Relaxed structures: amorphous SiO2/HfO2 with an oxide layer of 50% Li and 50% Y

Each slab has the added oxide between SiO2 below and HfO2 above. Learned potentials melted, quenched and relaxed it. DFT then relaxed only its middle, for up to 12 steps.

A slab (Hf24Li4O104Si24Y4), relaxed in r2SCAN:
160
Lattice="10.5 0 0 0 10.5 0 0 0 28" pbc="T T F"
O 8.038 7.598 5.098
O 9.515 9.741 5.121
O 1.297 8.131 5.184
O 1.598 0.231 5.348
O 1.614 5.299 5.301
O 8.597 4.931 5.484
O 2.584 2.646 5.598
O 6.602 9.758 5.577
Si 8.099 9.102 5.728
Si 0.568 9.525 5.681
Si 1.216 6.733 6.025
O 4.185 0.449 6.059
O 0.085 3.268 6.096
Si 1.607 3.85 6.106
Si 8.619 6.443 6.062
Si 2.69 1.112 6.181
O 10.165 6.702 6.464
Si 9.147 3.828 6.56
O 7.977 2.748 6.726
Si 5.559 10.349 6.717
O 8.351 9.051 7.34
O 0.426 9.484 7.308
O 7.773 6.522 7.435
O 2.138 6.81 7.36
O 6.371 1.012 7.464
O 2.039 4.202 7.624
O 2.243 1.185 7.75
O 9.152 0.88 7.926
Si 7.746 1.691 7.921
O 5.19 9.317 7.949
O 9.245 4.48 8.068
Si 9.56 9.828 8.096
Si 2.451 5.575 8.372
Si 8.066 5.465 8.616
O 4.051 5.562 8.618
O 4.402 3 8.678
O 6.657 4.666 8.695
Si 3.22 1.867 8.99
Si 5.109 4.402 9.17
O 7.656 2.298 9.4
Si 5.04 9.8 9.496
O 4.083 0.625 9.599
O 9.332 9.49 9.654
O 1.604 5.142 9.779
O 8.546 6.27 9.915
O 6.567 10.119 10.024
O 2.239 2.537 10.097
O 10.185 2.9 10.237
O 4.28 8.585 10.228
Si 1.141 3.701 10.543
Si 8.705 2.366 10.637
Si 8.054 9.864 10.636
O 5.407 4.35 10.8
O 8.567 0.826 11.305
Si 8.467 6.926 11.412
O 7.906 8.485 11.48
O 8.037 3.538 11.568
Si 3.679 8.479 11.746
Si 6.662 4.473 11.839
O 2.104 8.668 11.979
O 1.069 3.918 12.133
O 7.263 5.99 12.071
O 9.82 6.915 12.218
O 4.243 7.054 12.325
O 4.315 9.854 12.417
Li 2.387 0.007 12.691
Li 4.657 3.014 13.039
O 6.276 3.906 13.273
O 3.494 4.477 13.264
Si 3.709 6.069 13.51
Y 0.57 8.061 13.525
O 6.699 9.996 13.698
Li 8.434 0.165 13.78
Si 5.122 10.322 13.793
O 0.868 10.466 13.792
O 2.147 6.466 13.882
O 4.61 1.349 14.003
Hf 1.505 4.416 14.05
Y 8.248 4.014 14.268
O 9.498 1.926 14.579
O 10.231 5.159 14.611
O 9.16 8.951 14.637
Si 0.5 1.225 14.72
O 1.639 2.404 14.722
O 4.738 6.219 14.73
Y 6.76 7.869 14.79
O 4.653 9.176 14.871
O 7.892 6.013 15.178
Y 3.777 2.178 15.908
O 2.446 4.487 16.056
O 7.712 3.329 16.216
O 0.262 0.675 16.331
O 2.777 0.249 16.399
O 0.279 7.537 16.363
Hf 9.446 5.938 16.488
Hf 9.59 9.276 16.527
O 2.981 7.59 16.606
O 5.308 0.598 16.68
O 5.033 3.969 16.734
Hf 4.094 5.816 16.675
O 5.56 7.51 16.685
O 10.202 3.998 16.855
Hf 4.178 9.311 16.877
O 8.225 0.262 17.005
Hf 9.245 2.165 17.011
O 8.181 7.973 16.987
O 2.629 2.429 17.939
O 7.944 5.585 17.938
Hf 6.71 3.931 17.952
Hf 1.388 4.107 17.962
Hf 1.659 0.533 18.058
Hf 6.593 0.689 18.136
Hf 1.605 7.538 18.078
Hf 6.78 7.271 18.197
O 2.736 5.658 18.291
O 0.211 9.317 18.409
O 7.925 2.33 18.487
Li 4.018 3.556 18.526
O 0.202 5.931 18.477
O 2.799 9.312 18.48
O 5.74 9.27 18.54
O 0.182 2.137 18.552
O 5.431 5.718 18.552
O 5.422 2.337 18.665
O 1.405 0.522 20.218
O 6.656 0.522 20.222
O 1.403 4.022 20.22
O 6.655 4.022 20.224
O 1.405 7.522 20.217
O 6.657 7.521 20.223
O 4.127 0.522 20.415
O 9.377 0.522 20.411
O 4.125 4.02 20.414
O 9.375 4.023 20.415
O 4.129 7.521 20.414
O 9.376 7.523 20.414
Hf 5.243 2.272 20.707
Hf 10.491 2.273 20.701
Hf 5.242 5.77 20.705
Hf 10.491 5.773 20.701
Hf 5.243 9.271 20.704
Hf 10.492 9.272 20.699
Hf 2.655 0.52 21.804
Hf 7.908 0.52 21.805
Hf 2.654 4.019 21.805
Hf 7.905 4.021 21.808
Hf 2.656 7.521 21.801
Hf 7.906 7.522 21.807
O 1.36 2.274 22.176
O 3.802 2.271 22.231
O 6.612 2.274 22.182
O 9.053 2.27 22.228
O 1.359 5.776 22.175
O 3.8 5.77 22.227
O 6.61 5.773 22.181
O 9.053 5.772 22.229
O 1.361 9.275 22.174
O 3.802 9.27 22.227
O 6.611 9.274 22.18
O 9.054 9.272 22.227

A slab (Hf24Li4O104Si24Y4), relaxed in r2SCAN:
160
Lattice="10.5 0 0 0 10.5 0 0 0 28" pbc="T T F"
O 3.55 8.438 5.044
O 6.117 7.909 5.105
O 0.806 8.001 5.238
O 8.722 7.001 5.276
O 2.307 5.9 5.485
O 5.354 0.035 5.703
O 6.654 5.325 5.746
Si 2.321 7.546 5.666
Si 4.986 8.916 5.73
Si 7.18 6.887 5.836
O 6.625 2.439 6.107
Si 10.06 7.42 6.142
Si 6.469 0.862 6.628
O 7.717 10.283 6.572
O 0.992 3.598 6.679
Si 6.401 3.985 6.689
Si 1.484 5.181 6.733
O 0.138 6.085 6.903
O 9.618 8.591 7.194
O 4.889 4.062 7.258
O 7.299 7.582 7.321
O 2.421 7.739 7.28
O 4.834 8.659 7.337
Si 8.091 9.01 7.559
O 7.447 4.266 7.888
Si 1.266 2.675 8.014
O 2.571 5.163 7.959
O 0.709 1.144 8.126
Si 3.432 8.661 8.131
O 2.777 10.134 8.123
O 2.889 2.609 8.205
O 6.251 1.048 8.252
Si 3.678 4.028 8.325
Li 4.384 1.191 8.552
Si 1.479 0.053 9.105
O 8.038 9.422 9.095
O 0.726 3.532 9.27
Si 7.426 4.546 9.453
Li 6.542 10.286 9.509
O 3.675 8.089 9.652
O 0.463 9.536 9.72
O 4.212 4.377 9.827
O 8.968 4.509 9.762
O 6.846 6.026 9.854
O 6.7 3.341 10.236
O 2.294 0.651 10.409
Si 10.073 3.539 10.416
O 4.689 1.671 10.515
Y 9.193 10.382 10.75
O 9.697 2.063 10.857
O 7.081 0.682 11.045
Si 6.247 2.028 11.041
O 2.484 3.069 11.146
Si 3.682 7.376 11.118
Si 3.299 4.471 11.167
O 2.749 6.004 11.154
Si 3.226 1.608 11.266
Si 6.829 6.785 11.296
O 5.198 6.953 11.599
O 10.36 4.624 11.656
O 7.483 8.194 11.704
O 7.696 5.66 12.218
O 3.109 8.363 12.282
Si 9.321 5.517 12.529
O 6.137 2.553 12.59
O 3.578 1.171 12.8
O 3.808 4.275 12.759
O 9.973 9.647 12.798
O 9.89 6.96 12.893
Y 1.007 8.3 13.333
O 1.236 3.568 13.576
Li 7.436 3.64 13.589
Y 8.279 8.597 13.728
O 9.204 4.634 13.912
Y 4.599 9.2 13.853
Si 2.649 4.244 13.969
Hf 4.833 2.334 14.058
O 9.402 2.217 14.333
Si 10.322 3.553 14.393
O 2.451 5.798 14.409
O 6.266 8.269 14.525
O 7.933 0.07 15.007
O 5.105 0.611 15.072
O 3.428 3.391 15.075
O 6.236 3.418 15.087
O 3.266 8.103 15.222
O 0.29 7.936 15.399
Si 9.041 1.123 15.48
Si 3.288 6.546 15.604
O 0.275 3.912 15.87
O 10.472 0.638 16.044
O 4.731 5.933 15.959
Li 6.201 7.682 16.398
Hf 6.278 0.678 16.698
Hf 5.88 4.449 16.738
O 8.166 1.805 16.778
O 2.361 6.172 16.987
O 7.306 5.788 17.094
Hf 0.732 7.692 17.23
O 6.926 9.433 17.312
O 2.371 2.432 17.399
O 1.77 9.487 17.495
O 5.659 2.483 17.552
Hf 1.087 4.182 17.614
Hf 0.906 0.878 17.772
O 4.537 0.365 18.041
O 10.38 5.753 18.007
O 9.479 8.062 18.03
O 10.434 2.772 18.362
O 4.553 4.451 18.363
O 4.506 7.764 18.386
Hf 3.876 2.325 18.652
Hf 8.482 6.079 18.657
O 9.75 0.387 18.761
Hf 8.546 2.28 18.793
Hf 3.368 9.368 18.779
Hf 8.233 9.421 18.791
Hf 3.523 6.111 18.863
O 7.774 4.148 19.176
O 2.341 0.737 19.339
O 7.27 0.766 19.285
O 2.197 4.391 19.306
O 2.072 7.625 19.279
O 7.385 7.634 19.37
O 8.65 2.45 20.924
O 3.401 2.453 20.925
O 3.402 5.941 20.924
O 8.65 5.947 20.923
O 3.404 9.442 20.919
O 8.656 9.444 20.923
O 0.871 2.445 21.114
O 6.121 2.447 21.118
O 0.872 5.944 21.115
O 6.122 5.945 21.12
O 0.876 9.445 21.122
O 6.127 9.443 21.112
Hf 1.988 0.697 21.404
Hf 7.239 0.697 21.4
Hf 1.991 4.196 21.406
Hf 7.24 4.196 21.406
Hf 1.991 7.694 21.402
Hf 7.243 7.694 21.405
Hf 4.653 2.445 22.51
Hf 9.902 2.445 22.508
Hf 4.653 5.943 22.511
Hf 9.904 5.944 22.509
Hf 4.656 9.443 22.503
Hf 9.903 9.444 22.511
O 0.547 0.697 22.933
O 3.356 0.697 22.875
O 5.798 0.692 22.925
O 8.604 0.699 22.876
O 0.551 4.193 22.932
O 3.357 4.202 22.884
O 5.802 4.192 22.935
O 8.608 4.202 22.881
O 0.553 7.692 22.931
O 3.36 7.695 22.874
O 5.803 7.697 22.932
O 8.61 7.697 22.881

A slab (Hf24Li4O104Si24Y4), relaxed in r2SCAN:
160
Lattice="10.5 0 0 0 10.5 0 0 0 28" pbc="T T F"
O 10.174 3.996 5.04
O 0.719 6.55 5.108
O 10.313 9.225 5.201
O 7.575 3.194 5.342
O 9.475 1.37 5.431
O 2.319 4.42 5.418
O 6.128 1.006 5.518
Si 9.132 2.937 5.748
O 4.923 3.544 5.693
Si 0.816 5 5.672
Si 0.765 8.012 5.811
O 2.261 8.677 5.872
Si 6.217 2.586 6.019
O 4.152 6.164 5.961
Si 10.264 0.127 6.085
O 5.412 8.695 6.094
Si 3.755 4.588 6.191
O 3.888 0.28 6.271
O 1.303 0.606 6.301
Si 5.433 10.312 6.412
Si 2.505 10.096 6.674
Si 4.936 7.294 6.837
O 0.504 5.069 7.27
O 6.242 6.45 7.284
O 9.269 3.171 7.352
O 0.287 7.834 7.356
O 9.679 10.195 7.548
O 6.409 2.52 7.644
O 8.171 8.088 7.705
O 3.454 4.271 7.755
O 6.099 10.469 7.895
Si 9.75 4.507 8.138
O 4.032 7.667 8.141
Si 9.619 8.668 8.106
O 8.523 5.543 8.264
Si 7.463 6.754 8.277
O 2.544 9.824 8.266
Si 6.594 1.3 8.705
Si 3.656 8.87 9.177
Si 3.33 3.944 9.309
Li 9.737 1.153 9.418
O 7.964 1.217 9.473
O 3.105 2.315 9.459
O 10.14 4.043 9.649
O 6.751 7.123 9.691
O 9.79 8.677 9.692
O 5.584 1.734 9.92
O 4.227 10.193 9.861
O 4.687 4.47 10.003
O 2.062 4.731 9.954
Si 4.091 1.257 10.237
O 4.098 7.85 10.495
Si 0.696 4.519 10.809
O 0.251 0.338 10.93
Si 5.706 7.486 10.883
Si 10.068 9.397 11.134
Li 7.037 1.946 11.23
O 0.165 5.869 11.53
Si 5.04 4.624 11.6
O 6.244 8.721 11.735
O 3.648 1.267 11.768
O 5.592 6.169 11.814
O 0.6 8.407 11.914
O 0.96 3.442 12.011
O 8.712 9.521 11.989
O 5.937 3.417 12.098
O 3.599 4.75 12.326
Li 3.446 6.735 12.293
Y 1.597 1.224 12.498
O 6.67 0.657 12.679
Si 0.391 7.003 12.726
Si 7.239 9.652 12.653
O 1.852 6.572 13.376
Y 5.002 1.927 13.521
Hf 2.164 4.25 13.636
O 9.822 7.121 13.892
O 2.815 2.514 13.974
O 2.038 10.449 14.055
O 7.25 9.032 14.169
O 5.673 3.452 14.941
O 3.806 8.705 14.968
O 0.793 4.782 15.109
O 3.4 5.139 15.079
Si 2.436 9.546 15.292
O 9.726 0.017 15.456
O 5.188 0.718 15.49
Hf 1.94 6.518 15.542
O 1.267 8.416 15.502
Hf 5.725 9.235 15.53
Y 9.357 8.389 15.642
Li 6.938 2.416 15.844
O 5.741 7.31 16.071
Hf 4.582 4.071 16.357
Y 9.821 4.593 16.797
O 2.618 10.263 16.785
O 7.654 9.635 16.938
O 8.513 2.485 17.024
O 8.5 6.264 16.97
O 3.189 2.703 17.069
O 0.76 6.411 17.152
O 3.396 6.522 17.237
Hf 9.455 0.551 17.265
O 5.752 2.673 17.397
Si 4.995 6.848 17.396
Hf 4.443 0.968 17.467
O 5.062 9.517 17.469
O 5.655 5.328 17.621
O 10.419 9.301 17.846
O 0.624 1.29 18.185
O 0.653 4.247 18.472
Hf 7.411 6.2 18.609
Hf 1.65 9.777 18.571
Hf 7.237 2.451 18.702
Hf 1.929 2.731 18.684
Hf 1.93 6.042 18.727
O 5.697 7.517 18.716
Hf 6.72 9.479 18.72
O 5.837 0.844 18.97
O 8.325 0.767 19.133
O 3.041 0.897 19.14
O 8.095 4.344 19.12
O 3.111 4.458 19.199
O 8.164 7.95 19.235
O 2.483 7.98 19.152
O 1.793 2.655 20.818
O 7.044 2.657 20.823
O 1.785 6.141 20.821
O 7.035 6.141 20.823
O 1.792 9.645 20.82
O 7.044 9.644 20.821
O 4.319 2.65 21.015
O 9.568 2.646 21.013
O 4.311 6.149 21.022
O 9.561 6.143 21.017
O 4.314 9.646 21.016
O 9.568 9.641 21.009
Hf 3.203 0.899 21.304
Hf 8.454 0.893 21.303
Hf 3.197 4.397 21.308
Hf 8.444 4.393 21.308
Hf 3.197 7.896 21.308
Hf 8.449 7.892 21.305
Hf 0.535 2.646 22.401
Hf 5.786 2.649 22.405
Hf 0.53 6.141 22.405
Hf 5.781 6.146 22.408
Hf 0.534 9.642 22.401
Hf 5.784 9.646 22.402
O 1.826 0.898 22.769
O 4.637 0.897 22.831
O 7.077 0.898 22.77
O 9.887 0.891 22.828
O 1.821 4.395 22.779
O 4.63 4.397 22.837
O 7.071 4.397 22.784
O 9.88 4.393 22.834
O 1.822 7.894 22.776
O 4.633 7.901 22.838
O 7.074 7.894 22.774
O 9.883 7.894 22.833

A slab (Hf24Li4O104Si24Y4), relaxed in r2SCAN:
160
Lattice="10.5 0 0 0 10.5 0 0 0 28" pbc="T T F"
O 3.506 0.895 5.023
O 6.03 0.002 5.15
O 0.724 1.404 5.173
O 8.492 1.073 5.251
O 3.828 8.836 5.462
Si 4.524 10.298 5.686
Si 2.151 1.126 5.906
Si 9.848 1.529 6.03
O 1.508 7.546 6.023
Si 7.138 0.727 6.096
O 4.62 3.964 6.135
O 7.426 4.479 6.079
O 1.972 4.996 6.232
O 9.909 5.659 6.313
O 9.697 3.078 6.437
Si 2.565 8.672 6.506
O 1.912 10.171 6.628
O 6.497 2.115 6.666
Si 6.124 3.7 6.738
Si 0.924 6.165 6.697
O 2.488 2.455 6.802
Si 3.104 3.962 6.802
Si 8.919 4.444 6.785
O 4.598 0.019 7.324
O 9.974 0.565 7.343
O 7.571 10.186 7.279
O 3.237 8.404 7.981
Si 8.942 10.105 8.162
O 6.092 4.233 8.281
O 3.309 4.565 8.268
O 0.801 6.593 8.267
O 8.658 4.427 8.404
O 9.435 8.549 8.396
Si 4.135 9.627 8.609
O 5.433 8.652 8.99
Si 7.296 4.838 9.162
O 7.05 6.452 9.327
Si 0.002 7.617 9.264
O 8.698 0.325 9.593
Si 3.388 5.035 9.802
Si 5.713 7.314 9.832
O 4.525 6.218 9.922
O 1.054 8.698 9.924
O 3.757 10.371 9.969
O 3.782 3.604 10.47
O 9.848 6.823 10.528
O 7.462 4.175 10.616
O 2.079 5.526 10.568
Li 8.024 6.96 11.087
Si 9.031 0.515 11.155
O 6.206 7.839 11.285
Si 0.901 9.238 11.458
Si 3.507 0.05 11.578
O 9.794 1.849 11.599
O 1.892 0 11.714
O 9.869 9.717 11.675
O 7.598 0.406 11.966
O 4.07 1.485 12.023
Si 4.057 3.096 11.952
Si 6.98 4.266 12.149
Y 0.794 6.044 12.089
O 5.532 3.623 12.286
O 1.259 8.079 12.503
O 7.118 5.807 12.677
O 4.17 9.538 12.682
O 3.03 3.625 13.083
O 7.909 3.457 13.205
O 4.239 6.226 13.159
Hf 5.565 7.638 13.173
Si 7.352 0.239 13.535
Y 9.902 2.694 13.499
Li 2.673 7.868 13.732
O 10.049 4.929 13.858
O 6.506 9.469 14.008
O 6.309 1.407 14.081
O 8.815 0.392 14.271
O 1.938 6.212 14.308
Hf 3.607 4.938 14.518
Y 7.728 5.24 14.805
O 4.233 8.317 14.837
O 5.589 3.984 14.912
O 6.441 6.973 14.874
Hf 4.564 10.341 14.859
Si 6.33 2.597 15.242
O 2.965 0.877 15.306
O 0.146 1.646 15.379
O 1.851 3.938 15.54
Hf 0.548 5.567 15.537
Si 9.761 0.281 15.645
O 7.805 3.032 15.847
O 9.145 6.714 15.899
O 0.109 9.495 16.027
O 5.467 1.688 16.287
O 4.119 5.827 16.363
Hf 2.056 2.177 16.544
Hf 5.322 7.503 16.457
O 4.837 9.582 16.762
O 8.73 0.59 16.892
O 10.036 4.29 16.869
O 6.971 5.936 17.219
Si 8.193 7.001 17.221
O 3.616 3.423 17.314
O 7.387 8.442 17.262
O 1.109 6.485 17.366
Hf 9.055 2.604 17.527
O 0.512 1.971 17.894
Y 0.25 8.532 17.958
O 3.42 1.011 18.142
Hf 5.004 2.253 18.152
O 4.215 7.391 18.289
O 7.1 1.776 18.397
Hf 3.764 5.291 18.367
O 9.232 6.812 18.488
Hf 3.863 9.496 18.54
Hf 7.49 10.244 18.485
Hf 0.124 5.215 18.647
Li 7.171 5.027 18.929
O 5.356 4.14 19.038
O 9.04 3.916 19.12
O 2.009 4.544 19.091
O 1.938 9.295 19.077
O 9.156 9.531 19.152
O 5.699 9.647 19.221
Li 1.117 0.987 19.315
O 0.316 0.196 20.791
O 3.811 0.194 20.795
O 7.315 0.194 20.797
O 0.317 5.444 20.788
O 3.803 5.445 20.788
O 7.307 5.444 20.784
O 0.317 2.918 20.99
O 3.814 2.917 20.988
O 7.318 2.919 20.985
O 0.31 8.17 20.983
O 3.81 8.169 20.989
O 7.312 8.168 20.98
Hf 2.065 4.035 21.276
Hf 5.564 4.034 21.27
Hf 9.068 4.033 21.272
Hf 2.06 9.286 21.276
Hf 5.562 9.286 21.279
Hf 9.062 9.286 21.275
Hf 0.317 1.447 22.379
Hf 3.816 1.449 22.379
Hf 7.317 1.451 22.379
Hf 0.31 6.7 22.373
Hf 3.808 6.696 22.373
Hf 7.309 6.699 22.368
O 9.07 0.155 22.749
O 2.061 5.406 22.75
O 5.557 5.405 22.738
O 9.061 5.408 22.739
O 2.063 0.155 22.751
O 5.565 0.156 22.752
O 2.067 2.598 22.806
O 5.568 2.598 22.799
O 9.066 2.599 22.806
O 2.057 7.848 22.803
O 5.562 7.846 22.801
O 9.058 7.848 22.8

A slab (Hf24Li4O104Si24Y4), relaxed in r2SCAN:
160
Lattice="10.5 0 0 0 10.5 0 0 0 28" pbc="T T F"
O 4.682 3.587 5.167
O 5.248 6.187 5.245
O 3.889 1.062 5.251
O 7.399 4.626 5.279
O 4.439 8.883 5.341
O 2.062 2.992 5.604
O 0.279 1.008 5.684
Si 5.783 4.693 5.662
Si 3.622 2.554 5.89
O 9.86 3.636 5.855
O 8.658 9.953 5.94
O 9.553 6.292 6.013
Si 5.192 7.603 6.039
Si 4.602 10.347 6.048
O 6.201 0.14 6.216
Si 0.587 2.57 6.176
Si 8.778 4.847 6.179
O 6.732 8.081 6.316
O 0.325 8.695 6.451
Si 10.162 10.208 6.481
Si 7.301 9.563 6.719
Si 10.303 7.266 7.105
O 5.727 4.439 7.255
O 4.367 7.405 7.41
O 3.867 2.398 7.51
O 4.069 10.345 7.594
O 8.222 4.952 7.726
O 1.017 6.368 7.721
O 0.714 2.523 7.791
O 10.142 0.188 8.035
O 9.318 7.638 8.349
O 7.586 9.566 8.321
Si 6.739 4.906 8.412
Si 4.22 1.172 8.536
Si 10.347 1.604 8.803
Si 4.479 6.776 8.883
O 8.827 2.115 9.04
O 5.893 6.065 9.112
O 5.598 1.443 9.311
O 3.128 5.893 9.259
Si 1.463 6.107 9.254
Si 8.511 8.635 9.342
O 3.106 1.237 9.666
O 7.065 3.942 9.686
O 4.594 8.049 9.899
O 0.727 4.883 9.995
O 1.004 7.386 10.059
O 0.575 1.529 10.226
Si 8.157 2.906 10.286
O 9.654 9.286 10.333
O 1.705 9.745 10.273
O 7.586 7.855 10.388
Si 1.942 0.763 10.645
Si 0.592 8.724 10.81
Si 5.692 1.338 10.943
O 9.426 3.43 11.145
Li 3.217 4.993 11.058
O 7.201 1.95 11.273
Si 4.958 8.733 11.332
O 5.568 10.253 11.254
Si 0.441 4.083 11.416
O 2.05 3.448 11.463
O 4.602 2.28 11.736
Si 7.555 7.543 12.032
O 3.549 8.865 12.079
O 2.336 1.048 12.188
O 2.647 6.265 12.185
O 5.899 7.79 12.273
Si 3.072 2.501 12.422
O 7.916 6.031 12.373
O 0.968 8.457 12.384
Si 2.51 7.781 12.669
O 0.222 4.665 12.882
O 8.371 8.619 12.886
Li 7.247 2.356 13.239
O 3.171 3.221 13.813
Li 5.419 6.795 14.123
Y 1.966 5.238 14.226
O 2.621 7.804 14.25
Y 8.675 5.388 14.296
O 7.168 0.91 14.382
O 7.192 3.652 14.643
O 10.327 0.265 14.818
Y 8.322 9.685 14.753
O 3.98 5.719 14.952
O 0.18 6.482 14.979
Y 0.954 8.897 15.006
Li 5.022 4.005 15.051
O 7.11 6.834 15.092
Hf 7.233 2.104 15.947
O 9.229 2.873 16.241
O 9.681 8.488 16.337
O 5.153 2.47 16.408
O 1.912 10.289 16.54
Hf 0.034 1.313 16.612
O 1.887 2.335 16.583
O 1.773 5.076 16.606
O 5.158 10.37 16.587
O 8.57 0.406 16.758
O 5.42 5.016 16.808
O 8.811 5.531 16.79
Hf 3.611 6.188 16.829
Hf 3.612 1.155 16.978
Hf 6.879 6.424 17.006
O 2.05 7.633 17.001
Hf 0.136 6.569 17.053
O 4.976 7.535 17.394
O 7.341 8.151 17.865
O 7.211 2.766 18.001
Hf 8.924 3.898 18.146
Hf 1.82 3.701 18.182
Hf 5.393 3.656 18.244
Hf 5.559 9.326 18.17
Hf 8.89 9.396 18.155
Hf 1.684 9.18 18.261
O 0.06 2.678 18.375
O 0.166 0.067 18.498
O 3.622 2.518 18.485
O 3.551 5.123 18.621
O 0.16 5.197 18.648
O 0.026 7.983 18.585
O 3.576 10.237 18.633
O 7.118 5.195 18.729
O 7.123 10.442 18.79
O 1.864 4.022 20.332
O 5.363 4.022 20.332
O 8.858 4.024 20.335
O 1.874 9.272 20.329
O 5.375 9.272 20.333
O 8.869 9.274 20.329
O 1.867 1.301 20.522
O 5.368 1.3 20.529
O 8.867 1.304 20.526
O 1.868 6.551 20.526
O 5.37 6.551 20.529
O 8.869 6.551 20.527
Hf 0.117 0.189 20.808
Hf 3.617 0.187 20.812
Hf 7.118 0.187 20.816
Hf 0.117 5.438 20.815
Hf 3.618 5.438 20.813
Hf 7.117 5.436 20.817
Hf 1.864 2.773 21.916
Hf 5.364 2.775 21.918
Hf 8.864 2.774 21.919
Hf 1.871 8.025 21.914
Hf 5.372 8.025 21.919
Hf 8.871 8.025 21.916
O 0.116 1.626 22.339
O 3.612 1.63 22.338
O 7.116 1.627 22.343
O 0.109 4.069 22.289
O 3.613 4.072 22.29
O 7.107 4.069 22.293
O 0.121 6.879 22.343
O 3.619 6.881 22.338
O 7.121 6.877 22.344
O 0.12 9.32 22.282
O 3.622 9.323 22.29
O 7.123 9.321 22.292

A slab (Hf24Li4O104Si24Y4), relaxed in r2SCAN:
160
Lattice="10.5 0 0 0 10.5 0 0 0 28" pbc="T T F"
O 6.951 3.549 5.045
O 6.337 0.711 5.114
O 4.456 2.57 5.415
O 8.089 6.135 5.37
O 9.718 8.455 5.427
Si 6.037 2.273 5.556
O 7.079 8.586 5.596
O 1.895 8.942 5.579
O 0.237 0.528 5.721
Si 7.242 4.876 6.017
Si 8.378 7.651 5.962
Si 0.393 9.435 6.02
Si 6.135 9.835 6.036
O 2.039 2.406 6.052
O 3.613 6.975 6.106
O 4.548 9.423 6.086
O 5.799 5.492 6.41
Si 3.227 8.515 6.434
O 9.952 2.892 6.542
Si 0.662 1.818 6.627
Si 3.451 2.865 6.671
O 3.433 4.455 6.953
Si 4.321 5.8 6.976
O 6.229 2.314 7.154
O 8.01 4.345 7.361
O 8.595 7.397 7.55
O 6.647 10.227 7.533
O 0.296 9.447 7.633
Si 8.977 3.139 7.825
O 2.76 8.645 8.008
O 3.767 2.085 8.088
Si 6.831 1.205 8.154
O 0.946 1.65 8.238
O 8.358 1.677 8.256
O 4.397 6.359 8.473
Si 1.286 8.733 8.695
O 0.512 7.299 8.872
Si 9.356 7.359 9.003
O 9.833 3.5 9.147
O 5.948 1.425 9.479
Si 4.347 1.586 9.498
Si 0.591 2.53 9.59
O 3.799 0.088 9.682
O 8.902 8.652 9.847
O 1.738 3.652 9.866
O 8.851 6.069 9.899
Si 4.483 6.551 10.088
O 1.534 9.386 10.175
O 3.703 7.956 10.48
Si 3.156 9.45 10.588
O 3.956 2.614 10.703
O 3.618 5.305 10.684
Li 7.422 7.597 10.726
O 0.42 1.527 10.796
O 5.911 6.581 10.759
Si 2.913 3.886 10.909
O 8.082 1.238 11.016
Y 9.609 10.325 11.097
Si 8.934 5.291 11.338
O 7.894 4.019 11.445
O 10.379 4.998 11.913
Si 7.632 2.431 11.962
O 3.404 10.009 12.081
Li 6.406 5.467 12.226
O 8.229 6.441 12.396
O 6.121 2.301 12.462
O 2.626 3.805 12.511
O 9.236 8.897 12.74
O 8.577 2.216 13.296
Y 4.447 2.948 13.444
Si 8.853 7.538 13.475
Y 0.911 4.743 13.717
Si 3.19 10.092 13.65
Li 1.212 7.927 13.847
O 5.848 4.709 13.899
O 1.608 9.835 13.931
O 0.677 2.25 14.102
O 2.261 6.332 14.229
O 10.161 6.945 14.312
O 3.541 1.03 14.419
Si 9.607 2.552 14.433
O 4.19 9.154 14.52
O 7.911 7.74 14.817
Li 5.959 8.143 14.898
O 9.496 4.07 14.968
Si 5.359 5.155 15.346
Hf 0.936 0.599 15.42
O 4.029 4.12 15.539
O 4.834 6.68 15.5
O 9.436 1.524 15.688
Hf 2.813 6.455 16.048
O 10.028 9.687 15.968
Hf 9.539 7.707 16.221
Hf 4.285 10.358 16.209
O 6.215 9.828 16.488
O 2.32 10.058 16.547
O 6.375 4.908 16.631
O 1.642 4.884 16.687
O 1.306 7.702 16.666
Hf 8.338 0.183 16.905
O 1.585 2.038 16.857
Y 8.405 3.956 16.935
O 7.263 1.971 16.977
O 4.428 1.632 17.136
Hf 3.135 3.439 17.338
O 9.55 6.041 17.398
O 8.19 8.657 17.491
O 3.851 5.589 17.735
O 4.189 8.903 17.885
Hf 2.175 8.884 18.246
O 9.528 0.69 18.324
Hf 6.27 8.812 18.346
O 9.948 3.598 18.382
Hf 0.627 5.322 18.442
Hf 5.968 2.001 18.494
Hf 0.524 1.873 18.609
Hf 5.587 5.235 18.588
O 4.556 3.449 18.787
O 6.846 0.138 18.975
O 1.883 3.619 19.012
O 7.057 3.71 18.972
O 6.629 6.966 18.961
O 1.782 0.156 19.058
O 1.752 7.032 19.055
O 0.549 1.849 20.665
O 5.797 1.849 20.672
O 0.549 5.35 20.667
O 5.798 5.349 20.673
O 0.549 8.848 20.667
O 5.799 8.848 20.672
O 3.076 1.844 20.867
O 8.324 1.844 20.868
O 3.076 5.344 20.866
O 8.325 5.345 20.867
O 3.077 8.844 20.864
O 8.327 8.843 20.868
Hf 1.963 7.094 21.15
Hf 1.964 0.094 21.151
Hf 7.213 0.093 21.157
Hf 1.964 3.594 21.15
Hf 7.212 3.594 21.156
Hf 7.213 7.094 21.156
Hf 4.549 1.843 22.257
Hf 9.801 1.843 22.251
Hf 4.548 5.343 22.256
Hf 9.8 5.344 22.252
Hf 4.548 8.842 22.255
Hf 9.801 8.842 22.254
O 0.596 0.098 22.624
O 5.844 0.096 22.628
O 0.596 3.595 22.622
O 5.845 3.596 22.63
O 0.597 7.097 22.624
O 5.844 7.097 22.63
O 3.404 0.094 22.679
O 8.656 0.093 22.679
O 3.403 3.595 22.678
O 8.656 3.594 22.678
O 3.403 7.094 22.677
O 8.655 7.093 22.681
